Relaxed surfaces of Ga2InTe3 (C2/m)

Miller indices refer to the conventional cell with roughly a = 24.9 Å, b = 4.2 Å, c = 8.7 Å, beta = 107.9°. A slab's termination, or an adsorbate's site, needn't be the most stable one. Unless it was free, the lattice is the bulk crystal's, which may come from another functional.

A (001) slab (8 Ga, 4 In and 12 Te atoms), relaxed in r2SCAN+rVV10:
24
Lattice="4.1351 0 0 2.0676 12.4151 0 0 0 27.7038" pbc="T T F"
Te 2.068 8.155 7.097
Te 4.135 4.503 7.591
Te 4.135 11.79 7.814
Ga 4.135 7.035 8.376
Ga 2.068 10.303 8.644
In 2.068 3.76 9.386
In 2.068 1.087 10.118
Ga 4.135 6.956 10.794
Ga 2.068 10.227 11.059
Te 2.068 5.491 11.673
Te 4.135 0.327 11.907
Te 4.135 9.105 12.325
Te 2.068 10.507 15.379
Te 4.135 6.869 15.797
Te 2.068 1.705 16.031
Ga 4.135 9.384 16.645
Ga 4.135 0.241 16.909
In 2.068 6.11 17.586
In 2.068 3.436 18.318
Ga 4.135 9.309 19.06
Ga 4.135 0.162 19.327
Te 2.068 7.821 19.89
Te 4.135 2.694 20.113
Te 4.135 11.457 20.606
